Relaxed structures: In0.125Al0.375Ga0.5N/Al0.125Ga0.875N on ZnO(0001)

Each layer is strained to the substrate's lattice, and an alloy is one quasirandom cell.

A superlattice of the two layers (Al12Ga34In2N48), relaxed in r2SCAN:
96
Lattice="6.456 0 0 -3.228 5.5911 0 0 0 30.8038" pbc="T T T"
N -0.036 3.703 0.638
N 1.577 0.913 0.693
N 4.887 0.958 0.658
N 3.27 3.752 0.662
Ga 3.237 1.869 1.241
Ga 1.617 4.662 1.232
Al 0 1.87 1.261
Al -1.608 4.656 1.254
N -0.007 1.863 3.175
N 3.243 1.872 3.186
N -1.617 4.654 3.171
N 1.626 4.667 3.18
Ga 1.633 0.942 3.779
Ga 4.828 0.923 3.826
Ga 0.019 3.739 3.785
Ga 3.214 3.72 3.824
N 1.758 1.014 5.711
N 0.144 3.811 5.715
N 4.718 0.859 5.804
N 3.103 3.656 5.802
In 0.005 1.866 6.448
Al 3.23 1.865 6.43
In -1.61 4.662 6.448
Al 1.617 4.661 6.432
N 3.265 1.886 8.388
N 1.651 4.681 8.389
N -0.03 1.846 8.584
N -1.644 4.642 8.584
Al 4.827 0.924 9.047
Al 3.213 3.719 9.049
Ga 1.634 0.943 9.103
Ga 0.019 3.739 9.103
N 4.855 0.94 10.953
N 3.243 3.735 10.957
N 1.583 0.913 11.056
N -0.032 3.709 11.056
Al -0.015 1.855 11.576
Ga 3.228 1.862 11.605
Al -1.628 4.652 11.581
Ga 1.613 4.66 11.603
N -0.015 1.854 13.478
N -1.627 4.652 13.488
N 3.224 1.859 13.558
N 1.608 4.658 13.554
Ga 1.592 0.923 14.132
Ga -0.017 3.714 14.127
Ga 4.846 0.932 14.162
Ga 3.227 3.728 14.153
N 1.566 0.946 16.105
N 4.877 0.949 16.121
N -0.009 3.679 16.095
N 3.225 3.728 16.103
Al -0.004 1.865 16.71
Ga 3.22 1.857 16.695
Ga -1.613 4.656 16.711
Ga 1.601 4.653 16.706
N -0.002 1.906 18.617
N 3.223 1.861 18.649
N -1.58 4.637 18.673
N 1.573 4.636 18.669
Ga 4.845 0.933 19.249
Ga 1.605 0.933 19.252
Al -0.003 3.719 19.253
Ga 3.224 3.727 19.258
N 1.611 0.932 21.211
N 4.842 0.932 21.209
N -0.001 3.723 21.157
N 3.226 3.726 21.217
Ga -0.002 1.869 21.817
Ga 3.227 1.861 21.826
Ga -1.608 4.655 21.815
Ga 1.605 4.656 21.816
N -0.001 1.865 23.775
N 3.229 1.86 23.791
N -1.61 4.659 23.781
N 1.61 4.66 23.782
Ga 1.609 0.932 24.401
Ga 4.847 0.932 24.406
Ga 0 3.724 24.402
Ga 3.228 3.729 24.392
N 1.576 0.952 26.37
N 4.882 0.951 26.377
N 0.002 3.686 26.364
N 3.229 3.732 26.355
Al 0.003 1.869 26.967
Ga 3.227 1.862 26.959
Ga -1.606 4.66 26.965
Ga 1.609 4.657 26.973
N 0.007 1.911 28.875
N 3.226 1.862 28.916
N -1.57 4.643 28.929
N 1.576 4.638 28.94
Ga 1.605 0.933 29.524
Ga 4.855 0.939 29.509
Al -0.002 3.72 29.524
Ga 3.235 3.733 29.515

A superlattice of the two layers (Al11Ga33In4N48), relaxed in r2SCAN:
96
Lattice="6.456 0 0 -3.228 5.5911 0 0 0 30.8038" pbc="T T T"
N 3.245 1.873 0.611
N 1.627 4.668 0.606
N -0.007 1.863 0.66
N -1.617 4.654 0.656
Ga 1.641 0.947 1.221
Ga 0.027 3.744 1.227
Ga 4.822 0.92 1.262
Ga 3.208 3.717 1.259
N 1.764 1.018 3.142
N 0.151 3.814 3.146
N 4.717 0.859 3.23
N 3.102 3.656 3.229
In 0.007 1.867 3.861
Al 3.234 1.867 3.853
In -1.607 4.663 3.861
Al 1.62 4.663 3.856
N 3.268 1.887 5.796
N 1.654 4.682 5.798
N -0.025 1.849 5.989
N -1.639 4.645 5.989
Al 4.832 0.926 6.442
Al 3.218 3.721 6.442
Ga 1.636 0.944 6.507
Ga 0.021 3.74 6.507
N 4.861 0.943 8.334
N 3.247 3.738 8.334
N 1.583 0.914 8.454
N -0.031 3.709 8.454
Al -0.018 1.853 8.971
Ga 3.237 1.869 8.972
Al -1.633 4.649 8.971
Ga 1.623 4.665 8.969
N -0.026 1.848 10.876
N 3.236 1.868 10.904
N -1.641 4.644 10.876
N 1.623 4.664 10.9
Ga 1.615 0.932 11.472
Ga 4.82 0.917 11.539
Ga 0.003 3.729 11.467
Ga 3.204 3.715 11.539
N 1.741 1.005 13.395
N 0.13 3.802 13.385
N 4.711 0.853 13.504
N 3.094 3.653 13.504
In -0.002 1.866 14.138
Al 3.216 1.857 14.1
Al 1.598 4.65 14.11
In -1.614 4.656 14.138
N 3.218 1.859 16.028
N 1.565 4.63 16.05
N -0.004 1.905 16.273
N -1.581 4.635 16.272
Ga 4.815 0.916 16.726
Ga 3.201 3.712 16.728
Ga 1.629 0.94 16.778
Al 0.012 3.735 16.781
N 1.623 0.937 18.719
N 4.828 0.924 18.684
N 0.013 3.736 18.667
N 3.215 3.719 18.688
Ga -0.005 1.869 19.28
Ga 3.23 1.863 19.319
Ga -1.611 4.653 19.287
Ga 1.611 4.659 19.31
N -0.004 1.864 21.235
N -1.613 4.657 21.246
N 3.23 1.863 21.268
N 1.613 4.661 21.26
Ga 1.606 0.931 21.858
Ga 4.849 0.934 21.869
Ga -0.002 3.722 21.859
Ga 3.23 3.731 21.861
N 1.575 0.952 23.818
N 4.883 0.952 23.826
N 0.001 3.685 23.812
N 3.23 3.732 23.808
Al 0.003 1.869 24.409
Ga 3.228 1.862 24.396
Ga -1.606 4.661 24.409
Ga 1.61 4.658 24.41
N 0.006 1.91 26.307
N 3.229 1.865 26.342
N -1.572 4.643 26.362
N 1.579 4.64 26.363
Ga 1.609 0.936 26.941
Ga 4.854 0.939 26.928
Al 0.002 3.722 26.939
Ga 3.233 3.732 26.937
N 0.001 3.724 28.839
N 1.613 0.934 28.895
N 4.853 0.937 28.875
N 3.236 3.732 28.881
Ga -0.001 1.87 29.501
Ga 3.239 1.869 29.473
Ga -1.608 4.655 29.495
Ga 1.617 4.662 29.465
